Relaxed point defects in Bi2SiO5 (Cmc21)

Each is one defect in a periodic cell, named by the atoms that it adds and removes. Nearby atoms may have rearranged, and its site needn't be the most stable one. Unless it was free, the lattice is the bulk crystal's, which may come from another functional.

One O vacancy (Bi24O59Si12), relaxed in r2SCAN:
95
Lattice="0 0 -10.6807 7.6179 8.2352 0 15.2358 0 -10.6807" pbc="T T T"
O 21.451 7.326 -20.412
O 15.204 2.915 -18.914
O 18.97 5.462 -18.752
O 13.823 1.003 -17.768
Si 15.212 1.809 -17.67
O 16.57 6.467 -17.682
Bi 17.632 4.438 -17.259
Bi 20.301 7.065 -17.334
O 15.226 2.66 -16.248
O 11.445 0.126 -16.113
O 11.406 2.875 -16.133
O 18.978 5.639 -16.111
O 8.998 1.856 -15.092
O 13.831 4.568 -15.089
O 16.59 4.59 -15.137
O 21.479 7.335 -15.089
Si 7.604 1.053 -14.963
Si 15.214 3.756 -14.995
Bi 10.133 3.974 -14.667
Bi 12.73 6.751 -14.694
Bi 12.746 1.227 -14.641
Bi 17.768 6.779 -14.609
O 7.643 0.18 -13.553
O 15.255 2.919 -13.574
O 11.415 2.724 -13.456
O 11.452 5.484 -13.468
O 19.039 5.468 -13.443
O 19.08 8.209 -13.437
O 13.869 0.998 -12.447
O 6.244 3.751 -12.441
O 9.009 3.753 -12.41
O 13.841 6.505 -12.438
O 16.608 6.468 -12.435
Si 15.247 1.817 -12.32
Si 7.624 4.569 -12.308
Si 15.235 7.3 -12.32
Bi 10.168 7.043 -12.093
Bi 5.113 1.624 -11.988
Bi 10.142 1.594 -11.983
Bi 12.714 4.328 -12.01
Bi 17.773 4.32 -11.986
Bi 20.314 7.024 -11.959
O 15.222 2.669 -10.898
O 7.647 5.45 -10.907
O 15.264 8.123 -10.886
O 3.762 0.08 -10.819
O 11.429 0.104 -10.775
O 3.792 2.82 -10.787
O 11.417 2.86 -10.79
O 11.439 5.601 -10.81
O 18.989 5.622 -10.784
O 9.005 1.828 -9.757
O 13.842 4.593 -9.765
O 16.607 4.581 -9.752
O 8.967 7.39 -9.764
O 6.239 1.768 -9.748
Si 7.638 0.986 -9.638
Si 15.223 3.771 -9.649
Si 7.601 6.522 -9.642
Bi 2.431 1.122 -9.425
Bi 12.711 1.234 -9.315
Bi 10.133 3.984 -9.324
Bi 12.71 6.722 -9.346
Bi 17.754 6.722 -9.343
Bi 5.02 3.813 -9.104
O 7.663 0.147 -8.214
O 7.68 5.688 -8.22
O 11.376 8.233 -8.154
O 11.408 2.718 -8.119
O 11.431 5.474 -8.133
O 19.05 8.203 -8.108
O 1.347 0.979 -7.113
O 9.046 3.77 -7.083
O 13.815 6.52 -7.069
O 6.293 3.783 -7.001
Si 7.673 4.599 -6.962
Si 15.203 7.321 -6.937
Bi 5.013 1.647 -6.81
Bi 12.689 4.337 -6.66
Bi 10.143 1.587 -6.643
Bi 10.125 7.096 -6.631
O 7.688 5.461 -5.554
O 3.783 0.15 -5.484
O 3.799 2.89 -5.503
O 15.212 8.191 -5.534
O 11.436 5.621 -5.449
O 9.016 7.36 -4.38
O 6.227 1.872 -4.324
Si 7.634 6.536 -4.289
Bi 2.545 1.274 -4.009
Bi 5.133 3.955 -4.021
O 7.633 5.664 -2.886
O 3.849 2.726 -2.8
O 11.422 8.211 -2.811
O 1.407 1.022 -1.715
